Relaxed surfaces of Ba2SiO4 (P63)

Miller indices refer to the conventional cell with roughly a = 11.7 Å, c = 7.6 Å. A slab's termination, or an adsorbate's site, needn't be the most stable one. Unless it was free, the lattice is the bulk crystal's, which may come from another functional.

A (10-10) slab (32 Ba, 64 O and 16 Si atoms), relaxed in r2SCAN with the first 58 atoms held:
112
Lattice="7.5783 0 0 0 11.7929 0 0 0 35.6368" pbc="T T F"
Ba 0.083 5.896 12.712
Ba 3.872 5.896 12.712
Ba 4.004 0.001 13.303
O 5.88 4.248 13.596
O 6.238 10.144 13.597
O 6.269 1.597 13.699
O 5.88 7.486 13.697
Ba 1.523 2.9 14.418
Si 5.585 2.881 14.451
Ba 1.523 8.872 14.453
Si 5.585 8.911 14.454
O 3.974 2.68 14.566
O 2.091 5.838 14.581
O 3.974 9.111 14.571
O 1.587 11.754 14.593
O 6.238 3.007 15.948
O 6.269 8.901 15.942
Si 2.208 0 16.116
O 3.833 0 16.116
Ba 6.615 0 16.116
Si 1.796 5.895 16.193
Ba 5.312 5.876 16.16
O 0.185 5.894 16.425
O 1.587 1.338 16.844
O 2.449 7.254 16.832
O 2.48 4.602 16.929
O 1.587 10.494 16.911
Ba 4.004 2.436 17.524
Ba 4.004 9.356 17.522
Ba 0.215 3.46 18.113
Ba 0.215 8.334 18.114
O 6.269 1.295 18.707
O 5.376 7.196 18.725
O 5.376 4.558 18.793
O 6.238 10.436 18.804
O 3.974 0.003 19.212
Si 5.585 0.001 19.444
Ba 1.523 0.02 19.477
O 0.044 5.896 19.521
Ba 2.826 5.896 19.521
Si 5.997 5.896 19.521
O 2.449 2.89 19.689
O 2.48 8.788 19.695
O 5.376 5.936 21.043
O 5.88 0.058 21.055
O 0.185 3.217 21.071
O 0.185 8.579 21.066
Si 1.796 3.016 21.186
Ba 5.312 2.996 21.218
Si 1.796 8.779 21.183
Ba 5.312 8.817 21.183
O 2.48 4.3 21.938
O 2.091 10.203 21.94
O 2.091 1.648 22.041
O 2.449 7.546 22.04
Ba 0.215 5.896 22.334
Ba 0.083 0 22.925
Ba 3.872 0 22.925
Ba 7.298 3.002 8.24
Ba 7.301 8.86 8.235
O 5.361 1.386 8.698
O 5.344 10.455 8.716
O 5.302 4.558 8.837
O 5.331 7.286 8.789
O 0.063 5.893 8.911
O 0.058 0.009 9.198
Ba 2.666 5.944 9.223
Ba 2.808 0.043 9.33
Si 5.998 0.025 9.326
O 2.135 2.89 9.264
Si 6.049 5.925 9.341
O 2.145 8.79 9.269
Si 1.698 2.924 10.837
Si 1.7 8.883 10.838
O 5.437 0.04 10.904
O 0.078 9.004 10.934
O 0.074 2.86 10.956
Ba 5.063 2.905 10.992
O 5.761 5.963 10.967
Ba 5.069 8.92 10.992
O 2.286 4.303 11.522
O 2.399 1.649 11.625
O 2.246 7.532 11.611
O 2.429 10.184 11.552
Ba 0.177 11.784 12.101
Ba 3.967 5.905 23.536
O 6.188 4.247 24.011
O 6.035 10.158 24.025
O 6.075 1.593 24.114
O 6.218 7.505 24.085
Ba 1.274 2.991 24.644
Ba 1.28 8.769 24.645
O 3.863 3.036 24.681
O 1.648 5.856 24.733
O 3.867 8.686 24.702
O 1.972 11.726 24.67
Si 5.487 2.972 24.8
Si 5.489 8.807 24.798
Si 2.209 5.872 26.311
Ba 6.597 5.853 26.306
Si 2.26 11.765 26.296
O 5.924 3.007 26.373
O 3.847 5.888 26.439
O 5.934 8.899 26.368
Ba 6.456 11.745 26.414
O 3.852 0.004 26.726
O 1.513 1.338 26.799
O 1.542 10.403 26.847
O 1.572 4.51 26.939
O 1.555 7.234 26.921
Ba 3.508 2.895 27.397
Ba 3.511 8.829 27.402

A (11-22) slab (64 Ba, 128 O and 32 Si atoms), relaxed in r2SCAN with the first 103 atoms held:
224
Lattice="14.018 0 0 0 20.4259 0 0 0 29.6204" pbc="T T F"
O 13.79 0.987 12.157
Ba 11.912 13.661 12.226
Ba 4.937 16.978 12.204
O 11.997 18.544 12.248
O 6.562 4.12 12.26
O 13.536 5.995 12.32
O 4.922 12.095 12.29
Si 5.067 3.481 12.445
Ba 9.172 4.81 12.432
Ba 2.163 5.401 12.432
Si 12.078 6.732 12.444
O 8.949 1.859 12.539
O 1.942 8.359 12.538
O 5.178 1.87 12.724
O 12.285 8.343 12.661
O 8.499 12.067 12.828
Si 5.29 13.617 12.791
Si 12.299 17.022 12.791
O 1.493 18.567 12.827
O 3.862 14.413 12.971
Ba 8.311 15.025 12.985
Ba 1.303 15.615 12.985
O 10.838 16.294 12.992
Ba 12.633 3.404 13.311
Ba 5.624 6.809 13.311
O 10.85 11.097 13.584
O 3.89 19.441 13.552
O 4.348 4.218 13.72
O 11.288 6.092 13.727
Ba 2.399 1.707 13.834
Ba 9.425 8.472 13.823
Ba 2.463 11.954 13.794
Ba 9.489 18.719 13.783
O 11.042 0.885 13.885
O 4.095 9.226 13.884
Si 9.652 1.742 14.003
Si 2.644 8.474 14.002
Si 9.54 11.952 14.075
Si 2.532 18.684 14.074
Ba 6.19 0 14.191
Ba 13.199 10.213 14.191
O 6.169 13.617 14.159
O 13.178 17.022 14.159
Ba 6.262 10.804 14.302
O 13.252 13.926 14.278
O 6.247 16.713 14.275
Ba 13.27 19.835 14.303
O 10.014 3.23 14.584
O 2.891 6.977 14.619
O 9.998 13.449 14.556
O 2.91 17.196 14.645
O 1.12 4.132 14.733
O 8.096 6.013 14.754
O 8.613 0.985 15.021
O 1.653 9.329 14.989
O 8.829 11.2 15.345
O 1.848 19.541 15.29
Ba 6.952 3.448 15.413
Ba 13.994 6.765 15.391
O 7.036 8.331 15.435
O 1.602 14.333 15.448
O 13.979 1.882 15.478
O 8.576 16.208 15.508
Si 0.106 13.694 15.633
Ba 4.211 15.023 15.62
Ba 11.221 15.614 15.619
Si 7.117 16.945 15.631
O 3.989 12.072 15.727
O 11 18.572 15.725
O 7.325 18.556 15.849
O 0.218 12.082 15.912
O 3.539 1.854 16.016
Si 0.33 3.404 15.979
Si 7.339 6.809 15.979
O 10.55 8.354 16.014
O 12.919 4.2 16.159
Ba 3.351 4.812 16.173
Ba 10.36 5.403 16.172
O 5.877 6.081 16.18
Ba 7.673 13.617 16.499
Ba 0.664 17.022 16.499
O 12.947 9.228 16.74
O 5.889 0.884 16.771
O 13.406 14.43 16.908
O 6.327 16.305 16.915
Ba 11.52 1.741 16.981
Ba 4.528 8.506 16.97
Ba 11.457 11.92 17.022
Ba 4.465 18.685 17.011
O 6.081 11.098 17.073
O 13.152 19.439 17.071
Si 4.691 11.955 17.191
Si 11.702 18.687 17.19
Si 4.579 1.739 17.263
O 1.209 3.404 17.346
O 8.218 6.809 17.346
Si 11.589 8.471 17.262
Ba 8.239 0 17.379
Ba 1.23 10.213 17.379
Ba 1.302 0.591 17.489
O 8.291 3.713 17.466
O 1.287 6.5 17.463
Ba 8.309 9.622 17.49
O 10.898 4.564 8.541
O 3.865 5.64 8.543
O 8.55 13.599 8.572
O 1.548 17.047 8.555
O 11.166 14.779 8.995
O 4.162 15.858 9.018
Ba 13.849 15.074 9.127
Ba 6.865 15.559 9.133
O 9.735 2.047 9.233
Ba 2.562 3.514 9.211
Ba 9.595 6.737 9.157
O 2.739 8.19 9.21
O 7.823 17.847 9.447
O 0.691 12.759 9.461
Si 9.856 13.931 9.487
Si 2.842 16.709 9.483
Si 10.105 3.581 9.567
Si 3.103 6.658 9.562
O 7.007 7.803 9.56
O 13.535 2.081 9.705
Ba 13.099 4.692 9.844
Ba 6.093 5.429 9.813
O 8.672 4.382 9.886
O 1.657 5.891 9.907
Ba 10.379 17.076 10.233
O 10.31 12.534 10.252
Ba 3.347 13.578 10.256
O 3.291 18.102 10.256
O 1.836 0.945 10.46
Ba 7.683 11.825 10.55
Ba 0.671 18.782 10.531
Ba 7.607 1.634 10.563
Ba 0.588 8.589 10.564
O 8.931 9.248 10.643
O 2.153 15.717 10.632
O 9.195 14.927 10.65
Si 0.508 1.782 10.939
Ba 11.142 10.279 10.929
Si 0.747 12.014 10.9
Si 7.776 18.651 10.86
Ba 4.083 20.362 10.941
Ba 11.21 0.776 10.99
O 11.033 3.518 10.978
O 4.235 3.625 11.038
O 11.272 6.581 11.022
O 4.059 6.723 10.952
Si 7.572 8.388 10.961
Ba 4.108 9.484 11.024
O 2.093 11.081 10.994
O 9.133 19.565 11.017
O 6.476 19.623 11.137
O 13.49 11.067 11.326
O 6.064 14.362 11.529
O 13.043 16.217 11.546
O 0.998 3.231 11.553
O 7.952 7.086 11.891
O 6.584 9.333 11.854
O 0.894 13.191 12.027
O 7.804 17.512 12.038
O 5.063 3.21 17.822
O 11.999 7.013 17.912
O 5.049 13.409 17.881
O 11.943 17.232 17.934
O 10.152 14.505 17.982
O 3.116 16.086 18.006
O 10.756 19.562 18.235
O 3.707 11.18 18.278
O 10.933 9.325 18.52
Ba 1.932 13.687 18.485
Ba 8.962 16.932 18.475
O 3.894 0.993 18.573
O 9.049 12.166 18.601
O 2.074 18.471 18.577
Si 9.06 3.577 18.882
O 10.454 4.439 18.856
Ba 13.16 4.645 18.899
Ba 6.121 5.603 18.907
O 3.409 5.729 18.89
Si 2.054 6.654 18.88
O 12.98 1.591 18.953
O 2.419 8.253 19.002
O 5.969 8.603 18.958
O 9.351 1.969 19.066
O 12.754 11.926 19.07
O 5.736 18.742 19.075
Si 9.348 13.701 19.174
Si 2.336 16.939 19.181
O 7.873 14.4 19.312
O 0.841 16.286 19.339
Ba 12.568 14.721 19.453
Ba 5.562 15.93 19.456
Ba 2.458 3.352 19.687
Ba 9.443 6.807 19.697
Ba 6.642 11.853 19.744
Ba 13.66 18.79 19.743
Ba 6.637 1.741 19.94
Ba 13.608 8.49 19.926
O 1.036 10.716 19.875
O 8.059 19.921 19.871
O 8.026 4.079 20.046
O 1.199 0.635 20.111
O 0.987 6.243 20.053
O 8.208 9.569 20.11
Si 13.804 11.687 20.342
Si 6.799 18.965 20.339
Si 13.806 1.472 20.396
Si 6.794 8.743 20.401
Ba 10.487 0.378 20.537
Ba 3.462 9.835 20.544
O 10.275 13.597 20.482
O 3.27 17.052 20.483
Ba 10.534 11.008 20.626
O 0.375 13.175 20.603
O 7.374 17.472 20.598
Ba 3.537 19.641 20.621
O 0.191 2.99 20.793
O 7.184 7.228 20.818
O 12.892 0.462 21.299
O 5.879 9.771 21.285
O 12.957 10.739 21.372
O 5.965 19.927 21.37

A (20-21) slab (48 Ba, 96 O and 24 Si atoms), relaxed in r2SCAN with the first 61 atoms held:
168
Lattice="11.7929 0 0 5.8965 18.2763 0 0 0 28.442" pbc="T T F"
Ba 5.876 3.767 12.135
Ba 11.793 15.78 12.072
Ba 5.896 9.868 12.193
Ba 8.817 12.859 12.204
Ba 14.789 12.878 12.175
O 5.936 12.834 12.356
O 11.851 13.258 12.627
Ba 5.896 15.56 12.636
O 2.68 1.767 12.709
O 9.111 1.769 12.705
O 3.007 4.416 12.828
O 8.901 4.44 12.851
Ba 11.793 4.823 12.899
O 11.795 10.648 13.091
O 5.894 5.948 13.285
Si 2.881 3.039 13.704
Si 8.911 3.04 13.702
O 13.131 7.345 13.721
O 10.494 7.383 13.665
O 8.579 14.826 13.671
O 15.01 14.828 13.667
Ba 11.794 1.086 13.774
Si 11.794 12.113 13.799
O 13.441 16.951 13.928
Si 5.896 12.498 13.966
O 10.203 16.895 14.011
O 4.602 8.134 14.149
O 7.546 17.248 14.128
Ba 5.896 0.646 14.19
O 7.254 8.053 14.212
O 4.558 11.576 14.222
O 16.093 17.217 14.231
O 7.196 11.539 14.278
Si 5.895 7.155 14.377
O 7.486 2.862 14.495
Ba 9.356 9.728 14.509
Ba 14.229 9.729 14.508
Si 8.779 16.227 14.474
Si 14.809 16.229 14.472
O 4.248 2.806 14.578
O 1.597 3.186 14.711
Si 11.793 7.453 14.671
O 10.436 12.297 14.694
O 10.144 3.103 14.778
O 13.088 12.269 14.792
O 5.896 13.846 14.874
O 11.754 6.087 15.587
O 11.793 8.801 15.58
Ba 2.9 5.936 15.696
Ba 8.872 5.956 15.667
Ba 11.813 15.047 15.736
O 5.838 6.498 15.879
Ba 8.334 13.202 16.135
Ba 15.253 13.201 16.136
O 14.683 15.934 16.078
O 8.788 15.963 16.091
Ba 5.896 3.789 16.307
Ba 2.921 0.867 16.438
Ba 8.893 0.887 16.409
Ba 5.876 10.052 16.37
Ba 5.896 16.153 16.428
O 5.655 6.907 7.887
Ba 9.237 6.86 8.139
Ba 5.878 3.458 8.211
Ba 2.667 6.863 8.18
O 11.821 6.992 8.35
O 15.881 14.5 8.3
Ba 11.988 16.658 8.342
O 5.99 0.884 8.37
Ba 5.841 9.448 8.588
O 8.414 13.873 8.567
Ba 5.616 16.913 8.776
O 9.474 16.462 8.854
O 11.829 4.367 8.984
O 14.634 16.752 8.964
O 3.224 8.899 9.229
O 8.467 8.773 9.258
Si 5.851 6.327 9.403
Si 14.903 15.186 9.399
O 7.236 5.409 9.481
Ba 6.021 13.229 9.55
Si 8.84 15.105 9.507
O 1.339 1.037 9.621
O 10.438 1.062 9.609
Si 11.817 5.87 9.553
Ba 11.622 12.669 9.594
O 4.577 5.292 9.69
O 13.411 14.576 9.764
Si 5.935 1.181 9.977
O 10.11 10.759 10.107
O 13.437 10.947 10.113
O 7.365 10.974 10.137
O 4.384 11.068 10.147
O 4.6 2.09 10.245
O 7.156 2.233 10.28
Ba 2.298 3.37 10.309
Ba 9.517 3.383 10.282
Si 8.687 10.029 10.303
Si 14.831 10.146 10.293
O 10.441 6.117 10.436
O 7.454 15.536 10.361
Si 11.783 1.159 10.513
O 13.159 6.129 10.478
O 5.868 7.541 10.494
O 10.005 14.61 10.601
O 15.835 15.222 10.774
O 11.886 18.093 10.873
Ba 8.78 17.938 11.162
Ba 11.82 8.999 11.255
Ba 14.811 17.94 11.343
O 11.79 2.527 11.429
O 5.845 18.077 11.449
O 14.837 9.532 11.828
Ba 3.497 6.907 11.926
Ba 8.296 6.889 11.891
O 8.658 9.472 11.853
O 11.749 0.879 16.694
O 5.855 1.208 16.833
Ba 11.715 3.598 16.999
O 9.266 8.101 16.962
Ba 11.851 10.995 17.034
O 3.387 8.104 17.076
O 8.816 10.725 17.16
O 14.784 10.749 17.16
O 11.752 16.919 17.465
O 8.949 2.841 17.944
O 10.548 13.667 17.872
O 13.213 13.711 17.915
O 2.416 2.758 17.997
O 4.263 4.698 18.023
Si 8.751 9.263 17.957
Si 14.711 9.329 18.03
O 5.959 11.98 17.961
Si 5.85 0.147 18.094
O 7.222 4.893 18.25
Ba 11.568 7.285 18.246
Si 11.742 0.382 18.26
O 13.491 5.278 18.31
O 4.659 14.296 18.342
O 9.89 5.243 18.354
Ba 5.493 6.958 18.368
O 7.177 8.987 18.387
O 16.234 17.822 18.427
O 7.235 17.805 18.462
O 13.214 9.307 18.627
Si 2.843 4.2 18.689
Si 8.664 4.27 18.749
Ba 9.396 16.013 18.7
Ba 14.194 16.083 18.67
O 7.389 14.048 18.778
Si 5.896 13.357 18.887
Si 11.871 13.732 18.884
O 4.47 0.424 18.957
O 7.188 0.413 19.008
O 4.039 9.501 19.249
O 9.666 9.494 19.282
O 11.71 1.595 19.357
Ba 9.345 11.985 19.575
Ba 14.606 12.037 19.558
Ba 5.804 3.116 19.706
O 11.888 12.293 19.661
O 11.814 15.031 19.811
Ba 2.314 1.423 20.174
Ba 9.306 1.46 20.151
O 3.258 3.784 20.228
Ba 6.092 10.359 20.189
O 8.356 3.768 20.29
O 5.495 12.742 20.371

A (20-21) slab (80 Ba, 160 O and 40 Si atoms), relaxed in r2SCAN with the first 61 atoms held:
280
Lattice="11.7929 0 0 5.8965 18.2763 0 0 0 36.9116" pbc="T T F"
Ba 5.896 3.789 16.307
Ba 2.921 0.867 16.438
Ba 8.893 0.887 16.409
Ba 5.876 10.052 16.37
Ba 5.896 16.153 16.428
O 11.832 0.842 16.591
O 5.955 1.267 16.862
Ba 11.792 3.568 16.871
O 2.68 8.051 16.944
O 9.111 8.054 16.94
O 8.901 10.724 17.085
O 14.8 10.701 17.063
Ba 11.793 11.108 17.134
O 11.795 16.932 17.326
O 5.894 12.232 17.52
O 2.682 2.834 17.905
O 9.113 2.837 17.902
Si 8.911 9.325 17.937
Si 14.674 9.323 17.939
O 10.494 13.667 17.9
Si 5.898 0.122 18.034
Ba 11.794 7.37 18.008
O 13.131 13.63 17.956
Si 11.793 0.506 18.2
O 4.307 4.903 18.246
O 7.545 4.959 18.162
O 13.442 5.256 18.363
Ba 5.896 6.931 18.425
O 7.254 14.338 18.447
O 16.395 14.418 18.384
O 10.196 5.225 18.466
O 7.196 17.823 18.513
O 16.351 17.861 18.457
Si 5.895 13.439 18.612
Si 2.882 4.236 18.709
Si 8.912 4.237 18.707
O 7.486 9.147 18.729
Ba 9.356 16.013 18.744
Ba 14.229 16.014 18.742
O 4.248 9.09 18.813
O 4.539 0.306 18.929
O 13.389 9.471 18.945
Si 11.793 13.738 18.906
O 7.191 0.278 19.027
O 10.144 9.387 19.013
O 11.793 1.854 19.109
O 11.754 12.372 19.822
O 11.793 15.086 19.814
Ba 8.872 12.24 19.902
Ba 14.693 12.221 19.931
Ba 5.917 3.056 19.971
O 5.838 12.783 20.113
O 8.786 3.942 20.312
O 2.891 3.972 20.326
Ba 2.437 1.21 20.37
Ba 9.357 1.209 20.371
Ba 5.896 10.073 20.542
Ba 8.893 7.171 20.644
Ba 5.876 16.336 20.604
Ba 11.793 4.161 20.663
Ba 2.921 7.152 20.673
O 5.574 6.983 7.809
Ba 9.226 6.87 8.089
Ba 2.669 6.974 8.117
O 10.178 14.874 8.085
Ba 5.959 3.382 8.265
O 11.811 6.99 8.263
O 16.07 14.559 8.404
Ba 12.107 16.563 8.503
O 5.823 0.831 8.64
Ba 5.799 9.489 8.577
Ba 5.64 17.035 8.585
O 11.83 4.39 8.991
O 3.192 9.079 9.078
O 14.733 16.734 9.109
O 7.221 5.473 9.347
Si 5.807 6.344 9.295
O 8.401 8.707 9.297
O 7.758 15.8 9.295
Ba 11.519 12.706 9.433
Si 9.243 15.094 9.405
Si 11.821 5.916 9.508
Si 15.048 15.172 9.509
O 1.438 1.043 9.577
O 4.566 5.255 9.554
O 10.54 1.052 9.709
Ba 6.186 13.303 9.732
O 13.581 14.484 9.857
O 10.129 10.659 9.998
Ba 2.328 3.442 10.116
O 7.366 10.973 10.054
O 8.992 13.643 10.112
Si 5.984 1.195 10.226
O 13.424 11.043 10.155
O 4.373 11.149 10.218
O 7.148 2.372 10.273
Ba 9.605 3.381 10.341
Si 8.672 10.013 10.261
Si 14.813 10.216 10.258
O 10.453 6.177 10.398
O 13.181 6.211 10.398
O 5.771 7.526 10.423
O 10.237 16.012 10.381
Si 11.93 1.149 10.544
O 4.619 1.975 10.698
O 15.945 15.167 10.912
Ba 11.843 9.043 11.215
O 12.201 18.208 11.198
Ba 8.888 18.023 11.291
O 12.003 2.517 11.455
Ba 14.943 17.936 11.498
O 6.061 18.075 11.5
O 14.804 9.465 11.733
Ba 8.25 6.942 11.824
O 8.63 9.55 11.847
Ba 3.496 6.895 11.919
Ba 14.67 12.972 12.038
Ba 5.873 3.877 12.222
Ba 5.828 9.962 12.245
Ba 11.994 15.681 12.209
Ba 8.937 12.608 12.346
O 6.033 12.928 12.377
O 2.884 4.227 12.561
O 11.779 13.15 12.556
O 9.344 1.87 12.713
Ba 6.037 15.631 12.7
O 8.843 4.488 12.785
Ba 11.836 4.872 12.931
O 5.806 6.127 13.197
O 11.716 10.561 13.198
O 2.798 1.518 13.268
O 8.541 14.832 13.632
Si 2.882 3.068 13.729
Si 8.93 3.101 13.676
O 10.5 7.331 13.707
Ba 11.871 1.087 13.834
O 13.179 7.275 13.771
Si 11.787 12.071 13.799
O 14.422 14.919 13.785
Ba 5.732 0.744 13.967
Si 5.866 12.556 13.965
O 10.256 16.841 13.966
O 4.506 11.652 14.147
O 16.127 17.071 14.132
O 4.642 8.254 14.239
O 13.464 17.32 14.175
O 7.307 8.021 14.259
O 7.469 2.843 14.387
Si 5.896 7.218 14.402
O 7.117 11.555 14.359
O 7.559 17.201 14.383
O 4.305 3.201 14.536
Ba 9.39 9.672 14.508
Ba 14.207 9.739 14.454
Si 8.838 16.184 14.489
Si 14.72 16.328 14.544
O 1.614 3.395 14.724
Si 11.816 7.437 14.684
O 10.096 3.291 14.816
O 13.098 12.231 14.761
O 10.472 12.309 14.761
O 5.807 13.907 14.876
Ba 8.91 5.958 15.616
O 11.769 6.088 15.639
O 11.814 8.782 15.601
Ba 2.898 5.925 15.712
Ba 11.769 15.056 15.742
O 5.824 6.47 15.859
Ba 8.333 13.189 16.134
Ba 15.19 13.229 16.077
O 9.002 15.834 16.087
O 14.802 16.062 16.161
O 11.817 7.174 20.87
O 5.913 7.559 21.128
Ba 11.762 9.873 21.107
O 9.329 14.316 21.063
O 14.478 14.284 21.307
O 8.808 16.925 21.26
O 14.742 16.989 21.294
Ba 11.692 17.402 21.377
O 5.853 4.94 21.584
O 11.805 0.187 22.001
Si 8.925 15.519 22.078
O 4.576 1.702 22.202
O 9.06 9.121 22.19
O 14.305 9.068 22.199
Ba 11.769 13.663 22.229
Si 14.657 15.633 22.198
O 7.203 1.622 22.254
Si 5.867 6.409 22.288
O 4.214 11.092 22.387
Si 11.755 6.784 22.455
O 7.476 11.233 22.528
O 10.523 2.48 22.568
O 1.371 2.431 22.745
O 10.401 5.871 22.663
O 10.144 11.518 22.744
Ba 5.732 13.166 22.715
O 7.476 15.116 22.733
O 13.049 5.81 22.76
O 13.373 11.515 22.755
Si 11.805 1.53 22.925
Ba 3.468 4.089 22.866
Ba 8.29 4.02 22.957
Si 8.876 10.523 22.999
Si 14.61 10.469 22.965
O 16.049 15.468 23.049
Si 5.865 1.739 23.219
O 4.49 6.585 23.165
O 10.077 15.593 23.24
O 13.39 15.785 23.236
O 7.152 6.556 23.283
O 11.728 8.061 23.466
Ba 8.71 0.131 24.075
O 5.869 3.109 24.095
O 5.864 0.436 24.212
Ba 5.874 9.328 24.159
Ba 6.184 16.617 24.341
O 11.744 1.057 24.494
Ba 9.299 7.492 24.581
Ba 14.176 7.487 24.61
O 8.798 10.199 24.614
O 14.772 10.196 24.576
Ba 14.54 13.543 24.744
Ba 11.643 4.341 24.761
Ba 8.894 13.509 24.751
Ba 2.817 1.086 25.025
Ba 11.762 10.361 25.035
O 11.735 13.518 25.134
O 5.982 14.047 25.379
O 8.867 2.284 25.529
O 8.913 4.978 25.513
Ba 11.624 16.221 25.454
Ba 5.671 5.234 25.63
O 5.844 11.38 25.709
O 2.904 5.18 25.811
O 16.122 17.093 26.146
O 4.556 8.05 26.295
Si 8.756 3.621 26.438
O 7.221 8.015 26.352
O 14.118 15.286 26.419
O 9.04 15.485 26.382
O 3.974 2.901 26.46
O 11.681 6.249 26.45
Si 5.884 12.821 26.467
O 1.322 3.071 26.553
O 7.356 17.595 26.568
Si 11.74 12.989 26.692
O 13.666 17.842 26.699
Ba 6.125 1.52 26.8
Si 2.74 3.881 26.813
Ba 11.116 1.19 26.9
O 13.028 8.555 26.855
O 10.364 12.107 26.85
O 13.144 12.149 26.86
O 9.971 17.912 26.899
Si 14.758 16.688 26.976
Ba 8.247 10.394 27.146
Ba 3.554 10.49 27.051
O 7.349 3.832 27.229
O 10.292 8.388 27.156
Si 8.731 16.905 27.192
Si 5.87 8.069 27.306
O 4.498 13.039 27.343
Si 11.744 7.636 27.351
O 7.209 12.95 27.44
O 9.99 3.609 27.526
O 11.707 14.172 27.82
Ba 5.903 15.62 27.825
Ba 8.488 6.285 27.955
O 5.862 6.659 28.124
O 5.823 9.404 28.198
O 2.674 4.468 28.34
Ba 3.073 6.889 28.276
O 15.256 16.356 28.503
Ba 14.149 14.026 28.585
Ba 9.297 14.058 28.569
Ba 11.966 4.605 28.662
O 8.35 16.393 28.697
O 12.064 7.082 28.871
